Relaxed structures from a DFT study of these cases:
- MoO2Cl2 adsorbed on a full inhibitor layer of HCOOH (bound by HCOOH + OH* → CHO2* + H2O; 4.1 per nm²) on amorphous SiO2 with 4.1 OH per nm²
- the reaction [CHO2]* + MoO2Cl2 → Cl* + [CHO2]MoO2Cl at a full inhibitor layer of HCOOH (bound by HCOOH + OH* → CHO2* + H2O; 4.1 per nm²) on amorphous SiO2 with 4.1 OH per nm²
- MoO2Cl2 adsorbed on a full inhibitor layer of HCOOH (bound by HCOOH + OH* → CHO2* + H2O; 4.1 per nm²), less one molecule per cell, on amorphous SiO2 with 4.1 OH per nm²
- the reaction O-H* + MoO2Cl2 → O-MoO2Cl* + HCl at a full inhibitor layer of HCOOH (bound by HCOOH + OH* → CHO2* + H2O; 4.1 per nm²), less one molecule per cell, on amorphous SiO2 with 4.1 OH per nm²
- the reaction [CHO2]* + MoO2Cl2 → Cl* + [CHO2]MoO2Cl at a full inhibitor layer of HCOOH (bound by HCOOH + OH* → CHO2* + H2O; 4.1 per nm²), less one molecule per cell, on amorphous SiO2 with 4.1 OH per nm²

They can include metastable forms and reference structures, such as a clean host or a free molecule. Learned potentials proposed many of the starting structures, and made any amorphous part.

A slab (C5Cl2H12MoO67Si29), relaxed in r2SCAN+rVV10 with the first 34 atoms held:
116
Lattice="12.0481 0 0 -0.1842 12.0409 0 0 0 27.5" pbc="T T F"
H 6.495 8.504 6
H 1.397 2.37 6.221
H 5.891 4.253 6.189
H 11.44 11.547 6.235
O 0.269 11.591 6.618
O 0.771 2.226 6.933
O 8.161 3.645 7.092
H 10.633 4.226 7.212
Si 6.606 3.958 7.436
Si 6.571 8.685 7.449
Si 0.771 0.764 7.654
O 7.192 10.182 7.743
H 2.94 4.14 7.884
Si 9.444 3.98 8.027
O 5.941 2.668 8.148
O 7.549 7.546 8.092
O 5.076 8.57 8.086
O 2.237 0.405 8.21
O 6.488 5.182 8.481
O 9.145 0.083 8.704
O 11.695 0.874 8.784
O 9.067 5.368 8.81
O 3.884 10.753 8.875
O 9.703 2.679 8.951
Si 7.654 6.183 8.968
Si 7.948 10.878 9
Si 3.326 0.06 9.347
Si 10.2 1.178 9.301
Si 4.285 9.267 9.312
O 8.806 9.659 9.647
O 2.968 8.441 9.835
O 6.863 11.426 10.101
O 5.329 9.28 10.562
O 2.308 11.819 10.685
Si 3.006 4.302 9.33
O 3.014 5.899 9.45
O 4.474 1.163 9.66
Si 5.356 2.519 9.663
O 4.373 3.747 9.986
O 1.794 3.62 10.167
O 7.32 6.442 10.527
Si 2.851 7.02 10.571
O 6.526 2.642 10.797
O 10.324 1.091 10.906
Si 9.213 9.483 11.212
O 1.407 6.775 11.274
O 10.698 10.009 11.484
O 11.73 3.26 11.573
O 4.136 7.025 11.573
Si 1.303 3.316 11.684
O 9.013 7.971 11.721
Si 7.111 11.476 11.706
O 9.036 3.176 11.783
Si 10.446 2.356 11.917
Si 4.966 8.393 11.915
Si 7.592 2.453 11.999
Si 7.672 7.09 11.958
Si 2.009 0.293 12.139
O 7.905 0.872 12.075
O 8.205 10.379 12.089
O 1.975 1.927 12.211
O 0.311 11.838 12.314
O 6.408 7.966 12.511
O 1.667 4.578 12.669
Si 1.164 6.13 12.748
O 5.874 11.243 12.728
Si 11.444 10.614 12.785
O 3.977 9.236 12.869
O 8.006 5.989 13.085
O 2.771 11.6 13.232
O 11.683 6.15 13.339
O 0.281 9.375 13.312
O 10.695 1.826 13.422
O 7.108 2.806 13.513
O 1.917 7.199 13.715
O 10.362 11.229 13.859
Si 3.347 10.268 13.956
Si 10.242 0.67 14.447
Si 1.155 8.497 14.358
Si 5.907 11.27 14.365
Si 8.357 6.078 14.662
O 8.707 0.987 14.821
Si 7.325 1.836 14.796
O 7.181 10.322 14.826
O 6.16 0.744 14.874
O 5.596 5.407 14.885
Si 11.244 6.614 14.851
O 9.688 6.995 14.865
O 2.291 9.486 14.902
O 4.548 10.671 14.946
H 10.874 3.624 15.171
O 0.967 0.05 15.301
Cl 3.439 2.524 15.286
O 8.75 4.666 15.298
C 5.901 6.423 15.443
O 0.06 7.876 15.385
O 7.162 6.904 15.477
C 11.758 4.077 15.629
H 8.1 4.124 15.786
O 11.013 0.889 15.895
O 0.689 3.432 15.927
O 11.664 5.378 15.863
H 5.208 7.077 15.99
C 0.256 0.576 16.111
O 7.225 2.765 16.145
O 2.548 5.618 16.129
C 7.667 10.282 16.084
H 8.462 9.53 16.16
Mo 2.954 4.136 16.812
O 7.286 10.979 16.98
H 0.56 0.855 17.127
C 6.949 2.372 17.444
H 6.431 1.405 17.487
O 4.464 4.391 17.499
O 7.261 3.053 18.359
Cl 1.746 3.658 18.681

A slab (C5Cl2H12MoO67Si29), relaxed in r2SCAN+rVV10 with the first 34 atoms held:
116
Lattice="12.0481 0 0 -0.1842 12.0409 0 0 0 27.5" pbc="T T F"
H 6.495 8.504 6
H 1.397 2.37 6.221
H 5.891 4.253 6.189
H 11.44 11.547 6.235
O 0.269 11.591 6.618
O 0.771 2.226 6.933
O 8.161 3.645 7.092
H 10.633 4.226 7.212
Si 6.606 3.958 7.436
Si 6.571 8.685 7.449
Si 0.771 0.764 7.654
O 7.192 10.182 7.743
H 2.94 4.14 7.884
Si 9.444 3.98 8.027
O 5.941 2.668 8.148
O 7.549 7.546 8.092
O 5.076 8.57 8.086
O 2.237 0.405 8.21
O 6.488 5.182 8.481
O 9.145 0.083 8.704
O 11.695 0.874 8.784
O 9.067 5.368 8.81
O 3.884 10.753 8.875
O 9.703 2.679 8.951
Si 7.654 6.183 8.968
Si 7.948 10.878 9
Si 3.326 0.06 9.347
Si 10.2 1.178 9.301
Si 4.285 9.267 9.312
O 8.806 9.659 9.647
O 2.968 8.441 9.835
O 6.863 11.426 10.101
O 5.329 9.28 10.562
O 2.308 11.819 10.685
Si 3.007 4.294 9.329
O 2.987 5.889 9.47
O 4.471 1.165 9.658
Si 5.359 2.518 9.665
O 4.381 3.752 9.986
O 1.801 3.57 10.135
O 7.291 6.46 10.514
Si 2.842 7.023 10.579
O 6.53 2.627 10.798
O 10.329 1.103 10.908
Si 9.198 9.475 11.219
O 1.406 6.796 11.305
O 11.728 3.287 11.54
O 10.677 9.996 11.531
O 4.134 7.028 11.574
Si 1.302 3.302 11.657
O 8.997 7.958 11.728
Si 7.103 11.478 11.708
O 9.029 3.173 11.799
Si 10.453 2.376 11.913
Si 7.643 7.093 11.947
Si 4.957 8.401 11.918
Si 7.586 2.444 12.012
Si 2.003 0.277 12.141
O 7.915 0.864 12.089
O 8.183 10.366 12.09
O 1.944 1.91 12.209
O 0.318 11.792 12.326
O 6.395 7.971 12.523
O 1.718 4.565 12.615
O 5.857 11.253 12.72
Si 1.201 6.101 12.765
Si 11.425 10.604 12.831
O 3.97 9.236 12.878
O 7.931 5.941 13.034
O 2.772 11.595 13.234
O 10.758 1.848 13.405
O 11.727 6.072 13.371
O 0.224 9.344 13.386
O 7.062 2.797 13.51
O 1.941 7.182 13.735
O 10.372 11.27 13.907
Si 3.35 10.271 13.967
Si 1.157 8.467 14.381
Si 5.919 11.285 14.36
Si 10.292 0.737 14.466
Si 8.435 5.885 14.557
Si 7.36 1.884 14.824
Si 11.24 6.553 14.849
O 9.677 6.915 14.806
O 7.182 10.305 14.783
O 6.233 0.744 14.872
O 8.774 1.09 14.867
O 8.89 4.386 14.865
O 2.288 9.478 14.906
O 4.555 10.69 14.947
Cl 3.694 2.859 14.951
O 1.044 0.095 15.292
O 0.089 7.782 15.412
O 5.476 5.246 15.499
O 7.297 6.564 15.57
O 1.442 4.802 15.687
H 9.147 4.102 15.774
O 11.111 0.981 15.892
C 6.045 6.242 15.873
O 11.334 5.309 15.964
H 8.557 9.474 15.99
C 7.763 10.236 15.998
C 0.349 0.651 16.096
O 7.124 2.676 16.239
C 0.384 4.643 16.261
H 5.586 6.994 16.527
Mo 3.538 4.021 16.905
O 7.462 10.907 16.941
H 0.681 0.96 17.097
H 0.242 3.938 17.087
C 7.855 2.963 17.307
O 8.993 3.374 17.275
Cl 3.232 6.226 17.526
O 2.353 3.18 17.756
O 4.938 3.642 17.752
H 7.288 2.822 18.233

A slab (C5H12O65Si29), relaxed in r2SCAN+rVV10 with the first 34 atoms held:
111
Lattice="12.0481 0 0 -0.1842 12.0409 0 0 0 25" pbc="T T F"
H 6.495 8.504 6
H 1.397 2.37 6.221
H 5.891 4.253 6.189
H 11.44 11.547 6.235
O 0.269 11.591 6.618
O 0.771 2.226 6.933
O 8.161 3.645 7.092
H 10.633 4.226 7.212
Si 6.606 3.958 7.436
Si 6.571 8.685 7.449
Si 0.771 0.764 7.654
O 7.192 10.182 7.744
H 2.94 4.14 7.884
Si 9.444 3.98 8.027
O 5.941 2.668 8.148
O 7.549 7.546 8.092
O 5.076 8.57 8.086
O 2.237 0.405 8.21
O 6.488 5.182 8.481
O 9.145 0.083 8.704
O 11.695 0.874 8.784
O 9.067 5.368 8.81
O 3.884 10.753 8.875
O 9.703 2.679 8.951
Si 7.654 6.183 8.968
Si 7.948 10.878 9.001
Si 3.326 0.06 9.347
Si 10.2 1.178 9.301
Si 4.285 9.267 9.312
O 8.806 9.659 9.647
O 2.968 8.441 9.835
O 6.863 11.426 10.101
O 5.329 9.28 10.562
O 2.308 11.819 10.685
Si 3.006 4.296 9.33
O 2.983 5.89 9.474
O 4.47 1.166 9.659
Si 5.354 2.52 9.659
O 4.381 3.754 9.984
O 1.805 3.565 10.14
O 7.303 6.46 10.514
Si 2.843 7.024 10.586
O 6.536 2.626 10.778
O 10.34 1.107 10.906
Si 9.195 9.483 11.219
O 1.411 6.789 11.319
O 10.671 10.017 11.52
O 11.74 3.288 11.555
O 4.137 7.033 11.576
Si 1.315 3.306 11.665
O 9.013 7.968 11.724
Si 7.105 11.493 11.708
O 9.039 3.182 11.77
Si 10.459 2.382 11.91
Si 7.674 7.081 11.947
Si 4.98 8.389 11.921
Si 7.598 2.454 11.981
Si 2.004 0.28 12.139
O 7.934 0.876 12.075
O 8.17 10.367 12.092
O 1.956 1.911 12.22
O 0.316 11.802 12.331
O 6.421 7.952 12.52
O 1.738 4.563 12.622
O 5.859 11.314 12.733
Si 1.217 6.098 12.787
Si 11.419 10.612 12.822
O 4.019 9.24 12.9
O 8.038 5.924 12.999
O 2.771 11.589 13.226
O 10.743 1.843 13.405
O 11.751 6.061 13.414
O 0.213 9.357 13.389
O 7.062 2.82 13.473
O 1.949 7.208 13.732
O 10.355 11.268 13.897
Si 3.361 10.273 13.964
O 5.484 5.442 14.438
Si 1.152 8.479 14.377
Si 5.899 11.356 14.371
Si 10.263 0.731 14.45
Si 8.542 5.728 14.505
O 9.151 4.242 14.641
Si 7.358 1.927 14.794
O 7.169 10.39 14.807
O 6.197 0.82 14.897
O 8.743 1.091 14.852
Si 11.281 6.518 14.909
O 9.697 6.817 14.896
O 2.288 9.491 14.901
O 4.543 10.742 14.955
O 1.024 0.122 15.305
C 6.001 5.879 15.42
O 0.096 7.799 15.425
H 9.446 3.953 15.526
O 1.562 4.826 15.624
O 7.337 6.042 15.602
O 11.055 0.93 15.9
O 11.448 5.298 16.032
H 8.515 9.527 16.019
C 7.733 10.3 16.025
C 0.279 0.581 16.125
O 7.135 2.823 16.168
C 0.548 4.635 16.236
H 5.465 6.216 16.318
H 0.427 3.895 17.038
O 7.432 10.964 16.974
O 9.124 3.258 17.141
H 0.554 0.772 17.171
C 7.929 3.117 17.194
H 7.348 3.247 18.116

A slab (C5H12O65Si29), relaxed in r2SCAN+rVV10 with the first 34 atoms held:
111
Lattice="12.0481 0 0 -0.1842 12.0409 0 0 0 25" pbc="T T F"
H 6.495 8.504 6
H 1.397 2.37 6.221
H 5.891 4.253 6.189
H 11.44 11.547 6.235
O 0.269 11.591 6.618
O 0.771 2.226 6.933
O 8.161 3.645 7.092
H 10.633 4.226 7.212
Si 6.606 3.958 7.436
Si 6.571 8.685 7.449
Si 0.771 0.764 7.654
O 7.192 10.182 7.744
H 2.94 4.14 7.884
Si 9.444 3.98 8.027
O 5.941 2.668 8.148
O 7.549 7.546 8.092
O 5.076 8.57 8.086
O 2.237 0.405 8.21
O 6.488 5.182 8.481
O 9.145 0.083 8.704
O 11.695 0.874 8.784
O 9.067 5.368 8.81
O 3.884 10.753 8.875
O 9.703 2.679 8.951
Si 7.654 6.183 8.968
Si 7.948 10.878 9.001
Si 3.326 0.06 9.347
Si 10.2 1.178 9.301
Si 4.285 9.267 9.312
O 8.806 9.659 9.647
O 2.968 8.441 9.835
O 6.863 11.426 10.101
O 5.329 9.28 10.562
O 2.308 11.819 10.685
Si 3.004 4.298 9.33
O 2.991 5.893 9.465
O 4.471 1.165 9.659
Si 5.354 2.519 9.659
O 4.374 3.749 9.985
O 1.796 3.594 10.154
O 7.314 6.455 10.519
Si 2.853 7.024 10.578
O 6.533 2.635 10.779
O 10.331 1.097 10.906
Si 9.2 9.483 11.216
O 1.413 6.797 11.302
O 10.68 10.016 11.494
O 11.734 3.271 11.571
O 4.142 7.027 11.571
Si 1.307 3.306 11.673
O 9.019 7.969 11.728
Si 7.103 11.484 11.708
O 9.038 3.172 11.775
Si 10.451 2.362 11.921
Si 4.984 8.385 11.921
Si 7.592 2.455 11.985
Si 7.684 7.076 11.954
Si 2.004 0.284 12.139
O 7.913 0.874 12.079
O 8.182 10.371 12.091
O 1.97 1.92 12.22
O 0.309 11.824 12.31
O 6.425 7.947 12.519
O 1.697 4.57 12.65
O 5.859 11.278 12.728
Si 1.18 6.116 12.758
Si 11.429 10.617 12.793
O 4.005 9.225 12.893
O 8.059 5.925 13.012
O 2.766 11.581 13.222
O 0.26 9.368 13.323
O 10.732 1.821 13.415
O 11.709 6.096 13.37
O 7.063 2.826 13.479
O 1.916 7.174 13.758
O 10.36 11.244 13.875
Si 3.354 10.264 13.959
O 5.468 5.489 14.422
Si 1.137 8.489 14.362
Si 5.893 11.335 14.367
Si 10.255 0.696 14.457
Si 8.559 5.689 14.515
O 9.215 4.221 14.638
H -0.026 3.753 14.702
O 8.723 1.055 14.83
Si 7.345 1.9 14.783
O 7.172 10.39 14.824
O 6.168 0.812 14.862
Si 11.287 6.524 14.9
O 9.697 6.779 14.947
O 2.281 9.482 14.896
O 4.539 10.718 14.949
O 1.021 0.27 15.253
C 6.007 5.81 15.437
O 0.04 7.855 15.385
H 9.362 3.879 15.551
O 7.345 5.935 15.617
C 0.083 4.077 15.748
O 11.006 0.864 15.92
O 11.732 5.35 15.964
C 0.266 0.623 16.118
H 8.518 9.604 16.092
C 7.711 10.35 16.059
O 7.135 2.778 16.169
H 5.488 6.054 16.374
O 0.501 3.386 16.625
O 7.366 11.032 16.979
O 9.12 3.291 17.102
H 0.538 0.777 17.166
C 7.942 3.052 17.192
H 7.397 3.067 18.142

A slab (C5Cl2H12MoO67Si29), relaxed in r2SCAN+rVV10 with the first 34 atoms held:
116
Lattice="12.0481 0 0 -0.1842 12.0409 0 0 0 27.5" pbc="T T F"
H 6.495 8.504 6
H 1.397 2.37 6.221
H 5.891 4.253 6.189
H 11.44 11.547 6.235
O 0.269 11.591 6.618
O 0.771 2.226 6.933
O 8.161 3.645 7.092
H 10.633 4.226 7.212
Si 6.606 3.958 7.436
Si 6.571 8.685 7.449
Si 0.771 0.764 7.654
O 7.192 10.182 7.743
H 2.94 4.14 7.884
Si 9.444 3.98 8.027
O 5.941 2.668 8.148
O 7.549 7.546 8.092
O 5.076 8.57 8.086
O 2.237 0.405 8.21
O 6.488 5.182 8.481
O 9.145 0.083 8.704
O 11.695 0.874 8.784
O 9.067 5.368 8.81
O 3.884 10.753 8.875
O 9.703 2.679 8.951
Si 7.654 6.183 8.968
Si 7.948 10.878 9
Si 3.326 0.06 9.347
Si 10.2 1.178 9.301
Si 4.285 9.267 9.312
O 8.806 9.659 9.647
O 2.968 8.441 9.835
O 6.863 11.426 10.101
O 5.329 9.28 10.562
O 2.308 11.819 10.685
Si 3.007 4.3 9.327
O 3.007 5.896 9.449
O 4.473 1.167 9.662
Si 5.355 2.524 9.662
O 4.378 3.755 9.984
O 1.806 3.594 10.153
O 7.33 6.388 10.544
Si 2.841 7.02 10.567
O 6.528 2.668 10.79
O 10.327 1.085 10.904
Si 9.194 9.465 11.22
O 1.396 6.785 11.265
O 11.733 3.269 11.53
O 10.69 9.944 11.515
O 4.119 7.03 11.577
O 9.06 3.192 11.745
Si 1.301 3.308 11.669
O 8.981 7.952 11.727
Si 7.111 11.494 11.708
Si 10.461 2.363 11.899
Si 4.952 8.396 11.91
Si 7.613 2.484 11.973
Si 7.648 7.061 11.971
Si 1.991 0.278 12.137
O 7.899 0.899 12.055
O 8.201 10.389 12.093
O 1.944 1.911 12.213
O 0.313 11.769 12.296
O 6.397 7.972 12.472
O 1.675 4.574 12.64
Si 1.162 6.122 12.732
O 5.875 11.292 12.741
Si 11.451 10.555 12.803
O 4.005 9.244 12.9
O 7.92 6.022 13.194
O 2.751 11.587 13.231
O 11.683 6.168 13.301
O 10.726 1.829 13.396
O 0.265 9.323 13.384
O 7.175 2.884 13.495
O 1.948 7.163 13.709
O 10.403 11.216 13.879
Si 3.344 10.276 13.966
Si 10.275 0.673 14.414
Si 1.179 8.434 14.398
Si 5.873 11.407 14.375
O 8.712 0.952 14.714
Si 8.213 6.482 14.728
O 6.116 0.906 14.819
Si 7.388 1.878 14.75
Si 11.207 6.574 14.816
O 9.699 7.118 14.775
O 2.301 9.47 14.91
O 7.144 10.519 14.928
O 4.528 10.761 14.949
O 5.34 6.597 15.134
O 7.235 7.779 15.105
O 1.025 0.614 15.195
C 5.952 7.616 15.376
O 0.116 7.746 15.421
O 11.267 5.191 15.683
H 5.5 8.502 15.835
O 10.963 0.897 15.903
O 8.058 5.399 15.902
H 3.902 6.495 16.023
C 0.251 0.872 16.076
O 7.471 2.765 16.131
C 7.714 10.589 16.15
H 8.453 9.787 16.269
C 11.808 4.808 16.87
Cl 2.909 6.526 16.893
O 7.456 11.418 16.975
H 0.52 1.111 17.109
C 8.375 2.609 17.087
H 8.82 1.615 17.187
O 11.87 3.658 17.173
H 0.109 5.646 17.485
O 7.204 7.239 17.748
O 8.675 3.521 17.821
Mo 7.948 5.724 17.814
O 9.476 6.055 18.432
Cl 6.527 4.754 19.312

A slab (C5ClH11MoO67Si29), relaxed in r2SCAN+rVV10 with the first 34 atoms held:
114
Lattice="12.0481 0 0 -0.1842 12.0409 0 0 0 27.5" pbc="T T F"
H 6.495 8.504 6
H 1.397 2.37 6.221
H 5.891 4.253 6.189
H 11.44 11.547 6.235
O 0.269 11.591 6.618
O 0.771 2.226 6.933
O 8.161 3.645 7.092
H 10.633 4.226 7.212
Si 6.606 3.958 7.436
Si 6.571 8.685 7.449
Si 0.771 0.764 7.654
O 7.192 10.182 7.743
H 2.94 4.14 7.884
Si 9.444 3.98 8.027
O 5.941 2.668 8.148
O 7.549 7.546 8.092
O 5.076 8.57 8.086
O 2.237 0.405 8.21
O 6.488 5.182 8.481
O 9.145 0.083 8.704
O 11.695 0.874 8.784
O 9.067 5.368 8.81
O 3.884 10.753 8.875
O 9.703 2.679 8.951
Si 7.654 6.183 8.968
Si 7.948 10.878 9
Si 3.326 0.06 9.347
Si 10.2 1.178 9.301
Si 4.285 9.267 9.312
O 8.806 9.659 9.647
O 2.968 8.441 9.835
O 6.863 11.426 10.101
O 5.329 9.28 10.562
O 2.308 11.819 10.685
Si 3.008 4.299 9.326
O 3.007 5.895 9.448
O 4.473 1.167 9.662
Si 5.355 2.524 9.661
O 4.378 3.755 9.984
O 1.807 3.592 10.153
O 7.335 6.386 10.546
Si 2.845 7.019 10.565
O 6.529 2.666 10.788
O 10.327 1.084 10.904
Si 9.191 9.464 11.22
O 1.4 6.785 11.263
O 11.733 3.267 11.529
O 10.687 9.948 11.515
O 4.122 7.029 11.574
O 9.059 3.193 11.745
Si 1.301 3.305 11.668
O 8.985 7.951 11.726
Si 7.11 11.495 11.708
Si 10.46 2.363 11.898
Si 4.957 8.393 11.911
Si 7.613 2.484 11.972
Si 7.654 7.059 11.974
Si 1.99 0.275 12.137
O 7.901 0.899 12.055
O 8.197 10.388 12.093
O 1.942 1.909 12.214
O 0.311 11.767 12.298
O 6.403 7.972 12.469
O 1.673 4.571 12.64
Si 1.166 6.12 12.728
O 5.871 11.3 12.739
Si 11.443 10.559 12.804
O 4.006 9.244 12.897
O 7.933 6.026 13.201
O 2.745 11.582 13.232
O 11.686 6.174 13.296
O 10.724 1.83 13.396
O 0.251 9.322 13.389
O 7.172 2.886 13.492
O 1.952 7.158 13.71
O 10.397 11.219 13.881
Si 3.348 10.273 13.965
Si 10.267 0.677 14.416
Si 1.18 8.434 14.383
Si 5.871 11.412 14.373
O 8.707 0.958 14.717
Si 8.213 6.5 14.736
O 6.111 0.912 14.821
Si 7.382 1.886 14.751
Si 11.211 6.575 14.811
O 9.71 7.129 14.779
O 2.304 9.46 14.908
O 7.145 10.527 14.919
O 4.525 10.767 14.949
O 5.329 6.603 15.133
O 7.243 7.784 15.116
O 1.019 0.581 15.212
C 5.933 7.614 15.362
O 0.147 7.724 15.429
O 11.275 5.188 15.678
H 5.492 8.522 15.79
O 10.956 0.902 15.904
O 8.094 5.402 15.907
C 0.241 0.855 16.086
O 7.469 2.774 16.131
C 7.705 10.578 16.146
H 8.438 9.771 16.262
C 11.893 4.815 16.827
O 7.441 11.398 16.979
H 0.507 1.094 17.119
C 8.364 2.594 17.092
O 11.964 3.67 17.149
H 8.769 1.584 17.203
H 0.255 5.658 17.398
O 8.7 3.501 17.818
Mo 8.071 5.744 17.812
O 7.395 7.29 17.778
O 9.637 6.007 18.368
Cl 6.663 4.837 19.369

A slab (C5H12O65Si29), relaxed in r2SCAN+rVV10 with the first 34 atoms held:
111
Lattice="12.0481 0 0 -0.1842 12.0409 0 0 0 25" pbc="T T F"
H 6.495 8.504 6
H 1.397 2.37 6.221
H 5.891 4.253 6.189
H 11.44 11.547 6.235
O 0.269 11.591 6.618
O 0.771 2.226 6.933
O 8.161 3.645 7.092
H 10.633 4.226 7.212
Si 6.606 3.958 7.436
Si 6.571 8.685 7.449
Si 0.771 0.764 7.654
O 7.192 10.182 7.744
H 2.94 4.14 7.884
Si 9.444 3.98 8.027
O 5.941 2.668 8.148
O 7.549 7.546 8.092
O 5.076 8.57 8.086
O 2.237 0.405 8.21
O 6.488 5.182 8.481
O 9.145 0.083 8.704
O 11.695 0.874 8.784
O 9.067 5.368 8.81
O 3.884 10.753 8.875
O 9.703 2.679 8.951
Si 7.654 6.183 8.968
Si 7.948 10.878 9.001
Si 3.326 0.06 9.347
Si 10.2 1.178 9.301
Si 4.285 9.267 9.312
O 8.806 9.659 9.647
O 2.968 8.441 9.835
O 6.863 11.426 10.101
O 5.329 9.28 10.562
O 2.308 11.819 10.685
Si 3.002 4.3 9.332
O 2.993 5.896 9.465
O 4.473 1.165 9.659
Si 5.356 2.52 9.663
O 4.372 3.748 9.985
O 1.791 3.609 10.164
O 7.316 6.444 10.526
Si 2.848 7.025 10.581
O 6.53 2.642 10.793
O 10.336 1.093 10.906
Si 9.207 9.477 11.212
O 1.413 6.797 11.31
O 10.693 10.003 11.472
O 11.737 3.26 11.59
O 4.138 7.027 11.575
Si 1.309 3.314 11.685
O 9.012 7.965 11.721
Si 7.112 11.478 11.706
O 9.046 3.176 11.778
Si 10.452 2.351 11.927
Si 4.971 8.394 11.916
Si 7.604 2.449 11.988
Si 7.671 7.085 11.959
Si 2.01 0.295 12.138
O 7.925 0.87 12.055
O 8.197 10.371 12.09
O 1.985 1.93 12.216
O 0.314 11.834 12.297
O 6.41 7.964 12.515
O 1.689 4.577 12.665
O 5.874 11.272 12.734
Si 1.177 6.124 12.772
Si 11.452 10.605 12.764
O 3.983 9.235 12.875
O 7.994 5.973 13.078
O 2.774 11.601 13.226
O 0.308 9.366 13.27
O 10.697 1.814 13.429
O 11.706 6.129 13.378
O 7.114 2.79 13.501
O 1.934 7.178 13.764
O 10.391 11.215 13.857
Si 3.353 10.276 13.952
Si 1.157 8.504 14.348
Si 5.904 11.296 14.373
Si 10.252 0.653 14.452
Si 8.405 6.025 14.641
O 8.705 0.96 14.803
Si 7.345 1.831 14.792
H 11.618 3.79 14.776
O 9.69 7.003 14.835
O 7.181 10.351 14.82
O 6.143 0.775 14.887
Si 11.249 6.62 14.881
O 2.282 9.507 14.897
O 4.546 10.686 14.947
O 5.67 5.206 15.068
O 1.037 0.527 15.2
O 8.873 4.599 15.195
O 0.054 7.912 15.375
O 7.209 6.78 15.522
C 5.972 6.251 15.574
H 8.286 4.072 15.767
C 11.786 4.132 15.809
O 10.978 0.806 15.925
O 11.602 5.457 15.981
C 0.261 0.723 16.097
O 7.295 2.759 16.147
H 5.29 6.899 16.139
C 7.618 10.253 16.098
H 8.431 9.519 16.164
O 0.066 3.418 16.706
H 5.529 2.131 17.007
O 7.175 10.887 17.01
H 0.53 0.838 17.15
C 6.296 2.912 17.08
O 6.326 3.803 17.861

A slab (C5Cl2H12MoO67Si29), relaxed in r2SCAN+rVV10 with the first 34 atoms held:
116
Lattice="12.0481 0 0 -0.1842 12.0409 0 0 0 27.5" pbc="T T F"
H 6.495 8.504 6
H 1.397 2.37 6.221
H 5.891 4.253 6.189
H 11.44 11.547 6.235
O 0.269 11.591 6.618
O 0.771 2.226 6.933
O 8.161 3.645 7.092
H 10.633 4.226 7.212
Si 6.606 3.958 7.436
Si 6.571 8.685 7.449
Si 0.771 0.764 7.654
O 7.192 10.182 7.743
H 2.94 4.14 7.884
Si 9.444 3.98 8.027
O 5.941 2.668 8.148
O 7.549 7.546 8.092
O 5.076 8.57 8.086
O 2.237 0.405 8.21
O 6.488 5.182 8.481
O 9.145 0.083 8.704
O 11.695 0.874 8.784
O 9.067 5.368 8.81
O 3.884 10.753 8.875
O 9.703 2.679 8.951
Si 7.654 6.183 8.968
Si 7.948 10.878 9
Si 3.326 0.06 9.347
Si 10.2 1.178 9.301
Si 4.285 9.267 9.312
O 8.806 9.659 9.647
O 2.968 8.441 9.835
O 6.863 11.426 10.101
O 5.329 9.28 10.562
O 2.308 11.819 10.685
Si 3.011 4.308 9.327
O 2.996 5.904 9.466
O 4.47 1.168 9.659
Si 5.357 2.523 9.667
O 4.387 3.765 9.963
O 1.799 3.621 10.155
O 7.309 6.447 10.523
Si 2.834 7.027 10.582
O 6.539 2.637 10.79
O 10.328 1.091 10.907
Si 9.204 9.475 11.211
O 1.391 6.796 11.299
O 11.727 3.279 11.549
O 10.692 9.995 11.472
O 4.118 7.033 11.592
O 9.042 3.179 11.749
Si 1.3 3.32 11.666
O 9.005 7.964 11.73
Si 7.111 11.479 11.706
Si 10.452 2.366 11.909
Si 4.962 8.401 11.919
Si 7.603 2.455 11.991
Si 7.661 7.085 11.954
Si 2.005 0.304 12.135
O 7.905 0.87 12.094
O 8.202 10.376 12.089
O 1.947 1.93 12.194
O 0.314 11.823 12.298
O 6.401 7.957 12.514
O 1.658 4.586 12.657
O 5.87 11.236 12.72
Si 1.152 6.133 12.768
Si 11.44 10.608 12.763
O 3.98 9.243 12.882
O 4.438 3.288 13.003
O 7.979 5.949 13.058
O 2.757 11.608 13.233
O 0.273 9.366 13.299
O 10.705 1.847 13.415
O 11.694 6.121 13.406
O 7.187 2.826 13.523
H 3.999 5.136 13.719
O 1.921 7.203 13.733
C 4.317 4.094 13.877
O 10.392 11.244 13.853
Si 3.349 10.288 13.954
Si 1.148 8.507 14.356
Si 5.912 11.294 14.355
Si 10.31 0.691 14.459
Si 8.419 5.962 14.608
O 6.213 0.775 14.833
Si 7.405 1.846 14.792
O 9.654 7.002 14.831
O 7.184 10.351 14.833
O 8.782 1.015 14.886
H 0.103 3.895 14.914
Si 11.224 6.624 14.897
O 2.271 9.521 14.897
O 4.543 10.72 14.943
O 8.927 4.476 15.002
O 1.144 1.055 15.073
O 4.594 3.818 15.17
O 0.055 7.896 15.391
O 2.338 5.14 15.838
Cl 6.877 6.577 15.779
O 11.114 0.798 15.892
H 8.848 4.234 15.931
C 11.813 4.18 15.922
C 0.396 0.973 16.011
O 11.424 5.463 16.032
C 7.614 10.319 16.114
O 7.212 2.735 16.188
H 8.44 9.604 16.22
Mo 3.581 4.417 16.726
C 6.123 2.672 16.942
O 11.771 3.432 16.852
H 5.634 1.691 16.981
O 7.157 10.987 16.996
H 0.696 1.013 17.061
O 2.865 3.101 17.478
O 5.714 3.648 17.533
Cl 4.075 6.064 18.203
